Relaxed surfaces of CaGa2O4 (P21)

Miller indices refer to the conventional cell with roughly a = 5.2 Å, b = 8.8 Å, c = 8.2 Å, beta = 94.5°. A slab's termination, or an adsorbate's site, needn't be the most stable one. Unless it was free, the lattice is the bulk crystal's, which may come from another functional.

A (10-1) slab (12 Ca, 24 Ga and 48 O atoms), relaxed in r2SCAN+rVV10 with the first 40 atoms held:
84
Lattice="8.7129 0 0 0 9.2229 0 0 0 30.06" pbc="T T F"
O 1.411 0.259 11.981
Ca 8.702 7.418 11.99
Ga 1.535 3.939 12.083
O 7.253 0.252 12.206
Ga 3.031 8.701 12.449
O 8.65 3.272 12.668
O 4.294 0.745 12.819
Ga 7.388 4.539 13.038
O 2.896 3.765 13.281
Ga 5.892 0.078 13.404
O 5.767 3.758 13.506
Ca 4.346 5.822 13.497
O 2.548 7.29 13.553
Ca 0.073 1.229 13.788
O 5.615 7.684 14.288
O 8.566 8.172 14.275
O 7.983 5.476 14.494
O 6.541 1.111 14.8
Ga 7.232 7.101 14.967
Ga 1.523 7.828 14.983
Ga 5.88 2.808 15.078
Ga 2.876 3.536 15.093
O 2.184 0.302 15.26
O 3.626 5.16 15.566
O 4.209 2.464 15.785
O 1.258 2.953 15.772
Ca 4.429 0.184 16.272
O 6.905 3.346 16.507
Ca 8.702 4.814 16.563
O 1.411 6.879 16.554
Ga 1.535 1.336 16.656
O 7.253 6.872 16.779
Ga 3.031 6.097 17.022
O 8.65 0.669 17.241
O 4.294 7.364 17.392
Ga 7.388 1.936 17.611
O 2.896 1.161 17.854
Ga 5.892 6.698 17.977
O 5.767 1.155 18.079
Ca 4.346 3.219 18.07
O 8.425 7.579 7.388
Ga 7.084 7.659 8.59
Ga 1.052 7.958 8.566
O 2.347 6.648 8.761
O 2.129 0.212 8.93
Ca 4.098 8.268 8.91
O 5.797 6.437 8.985
O 6.108 9.216 9.105
O 8.514 1.72 9.86
Ca 8.342 3.85 9.895
O 8.393 8.085 9.953
Ga 1.499 1.2 10.349
Ga 7.324 0.482 10.371
O 6.263 3.594 10.368
Ga 5.761 5.348 10.46
Ga 2.742 6.17 10.481
O 2.225 2.846 10.72
O 3.614 7.739 11.016
O 4.067 5.11 11.172
O 1.145 5.506 11.193
Ca 4.443 2.851 11.679
O 6.925 5.897 11.847
O 2.568 4.74 18.213
Ca 0.086 7.786 18.381
O 5.502 5.131 18.867
O 8.423 5.526 18.888
O 7.97 2.898 19.044
O 6.581 7.79 19.34
Ga 7.098 4.467 19.579
Ga 1.405 5.289 19.6
Ga 5.855 0.214 19.711
Ga 2.968 0.931 19.689
O 1.907 7.042 19.692
O 4.037 2.552 20.107
Ca 3.986 6.787 20.165
O 4.157 8.916 20.2
O 1.751 1.42 20.955
O 6.486 1.202 21.13
Ca 8.454 2.368 21.15
O 1.44 4.199 21.075
O 6.704 3.988 21.299
Ga 5.409 2.678 21.494
Ga 2.728 2.977 21.47
O 4.069 3.057 22.672

A (001) slab (8 Ca, 16 Ga and 32 O atoms), relaxed in r2SCAN+rVV10 with the first 25 atoms held:
56
Lattice="5.262 0 0 0 8.7129 0 0 0 30.2273" pbc="T T F"
O 2.087 0.73 11.883
Ca 1.049 4.367 12.076
O 4.89 1.808 12.739
Ga 3.567 5.837 13.274
Ga 1.286 1.325 13.418
O 4.446 7.455 13.444
Ga 3.914 2.833 13.913
O 2.078 2.946 13.866
O 4.699 4.504 13.863
O 1.88 5.817 13.971
Ga 0.752 7.178 14.412
O 1.591 0.063 14.702
O 4.512 2.172 15.525
Ca 0.988 4.284 15.603
Ca 3.575 8.64 15.924
O 0.05 6.529 16.001
O 2.972 4.419 16.824
Ga 3.81 2.821 17.114
O 2.683 1.46 17.555
Ga 0.649 7.19 17.613
O 5.126 0.147 17.664
O 2.484 7.302 17.661
O 0.116 3.098 18.082
Ga 3.277 5.682 18.108
Ga 0.995 1.481 18.253
O 0.082 2.233 7.538
O 0.732 6.561 7.852
Ca 4.559 8.656 7.943
Ca 1.31 4.317 8.03
O 3.553 4.373 8.801
Ga 4.427 2.75 9.007
O 3.31 1.385 9.456
Ga 1.376 7.125 9.457
O 3.213 7.289 9.607
O 0.577 0.08 9.71
O 0.725 3.074 10.108
Ga 3.973 5.66 10.059
Ga 1.655 1.475 10.241
O 0.436 6.023 10.627
Ca 4.182 0.002 11.434
O 3.189 5.104 11.621
O 4.948 6.154 18.757
Ca 3.502 0.079 19.418
O 2.614 4.94 19.673
O 1.333 0.687 19.905
Ca 0.354 4.465 20.146
O 4.188 1.894 20.75
Ga 2.9 5.907 21.278
O 3.809 7.476 21.274
Ga 0.611 1.434 21.434
Ga 3.155 3.124 21.514
O 1.407 3.04 21.678
O 1.159 6.035 21.74
O 3.99 4.617 22.002
Ga 0.177 7.45 22.057
O 0.641 0.26 22.792

A (011) slab (8 Ca, 16 Ga and 32 O atoms), relaxed in r2SCAN+rVV10 with the first 25 atoms held:
56
Lattice="5.262 0 0 -0.6994 11.8389 0 0 0 26.0879" pbc="T T F"
Ga 1.348 3.831 10.819
O 3.184 3.946 10.777
O -0.372 8.409 10.875
O 2.078 10.009 10.934
O 2.087 7.036 10.975
Ga 3.914 9.958 11.045
Ca 4.213 6.203 11.132
Ca 1.687 0.331 11.307
Ga 1.286 8.513 11.702
O 3.671 1.258 12.114
Ga 3.976 3.056 12.204
O 0.372 3.871 12.377
O 4.512 10.563 12.679
Ga 4.51 0.278 13.409
O 4.446 6.63 13.47
O 1.591 8.453 13.501
O 3.175 3.657 13.736
O 0.816 1.137 13.934
Ga 3.567 5.324 14.44
Ga 0.752 7.081 14.37
Ca 3.575 9.181 14.492
Ca 1.049 3.431 14.554
O 2.683 11.414 14.655
O 1.88 5.781 14.967
Ga 1.695 0.062 15.154
O 0.642 0.443 7.502
O 2.449 3.144 7.706
O 3.516 9.658 8.146
O 0.778 7.896 8.273
Ga 1.734 1.682 8.372
Ca 1.267 10.183 8.533
Ga 3.897 11.62 8.519
Ca 4.184 3.944 8.574
Ga 4.26 8.068 8.553
O 3.43 6.453 8.686
O 2.961 0.354 8.998
Ga 1.652 6.585 9.238
O 0.592 5.147 9.687
O 0.868 2.209 10.011
O -0.383 11.062 9.963
O -0.097 10.5 15.566
O 4.719 4.725 15.772
O -0.102 7.73 15.955
O 4.875 1.77 16.302
O 2.499 9.296 16.604
O 2.255 3.458 16.695
Ga 0.687 9.262 16.715
Ga 4.056 3.359 16.865
Ca 3.51 11.475 16.937
O 2.03 0.588 16.995
Ca 1.123 5.473 17.298
Ga 1.117 2.154 17.384
Ga 3.612 8.082 17.578
O 2.864 6.586 17.984
O -0.468 9.359 18.132
O 0.05 3.426 18.264

A (100) slab (12 Ca, 24 Ga and 48 O atoms), relaxed in r2SCAN+rVV10:
84
Lattice="8.0458 0 0 0 8.7129 0 0 0 30.1757" pbc="T T F"
O 7.322 2.941 7.272
Ga 6.349 1.488 7.42
O 6.168 8.461 7.431
O 4.69 2.309 7.549
Ca 5.638 4.363 8
O 7.31 5.746 8.174
Ca 0.803 4.104 8.38
Ga 6.894 7.404 8.716
Ga 3.919 1.686 9.059
Ga 1.876 7.689 9.19
O 0.308 8.465 9.262
O 3.35 8.647 9.276
O 2.622 2.915 9.404
O 2.156 5.915 9.409
O 8.026 2.878 10.185
O 5.323 1.478 10.32
O 5.527 4.353 10.342
O 6.099 7.352 10.438
Ga 1.644 2.706 10.918
Ga 6.358 2.849 10.94
Ga 2.328 5.738 11.232
Ga 5.646 5.843 11.351
Ca 4.169 8.525 11.427
Ca 7.76 0.12 11.456
O 1.859 1.169 11.897
O 3.936 6.182 12.043
O 1.316 7.121 11.959
O 1.896 4.163 12.055
O 6.981 2.474 12.682
O 5.835 8.595 12.932
O 6.518 5.66 13
O 4.194 2.324 13.161
Ga 2.582 1.522 13.554
Ca 0.14 4.212 13.615
Ga 5.76 1.554 13.702
Ca 3.616 4.438 13.79
Ga 1.62 7.396 13.765
Ga 6.49 7.222 13.952
O 2.915 8.594 14.301
O 0.038 8.075 14.381
O 1.856 2.833 14.571
O 1.809 5.761 14.629
O 5.78 1.405 15.547
O 5.732 7.19 15.605
O 7.55 3.719 15.794
O 4.673 4.237 15.875
Ga 1.098 2.865 16.223
Ca 3.973 0.081 16.385
Ga 5.968 3.039 16.411
Ga 1.828 5.911 16.474
Ga 5.007 5.878 16.622
Ca 7.448 8.569 16.561
O 3.394 6.681 17.015
O 1.07 1.304 17.176
O 1.753 4.238 17.243
O 0.608 6.831 17.494
O 3.653 1.826 18.132
O 5.692 8.52 18.121
O 6.272 2.765 18.217
O 5.729 5.525 18.278
Ca 3.42 4.169 18.749
Ca 7.874 4.476 18.72
Ga 1.942 1.486 18.825
Ga 5.26 1.382 18.944
Ga 1.231 7.205 19.236
Ga 5.944 7.063 19.258
O 1.49 2.995 19.737
O 2.061 8.709 19.833
O 2.266 5.835 19.855
O 7.608 7.235 19.991
O 5.432 1.559 20.767
O 4.966 7.272 20.772
O 7.28 4.109 20.914
O 4.239 4.291 20.899
Ga 5.712 3.332 20.986
Ga 3.669 6.042 21.117
Ga 0.695 3.047 21.46
Ca 6.785 8.46 21.795
O 0.278 1.39 22.001
Ca 1.95 0.007 22.176
O 2.899 6.665 22.627
O 1.421 4.105 22.745
Ga 1.239 5.844 22.756
O 0.266 7.298 22.903
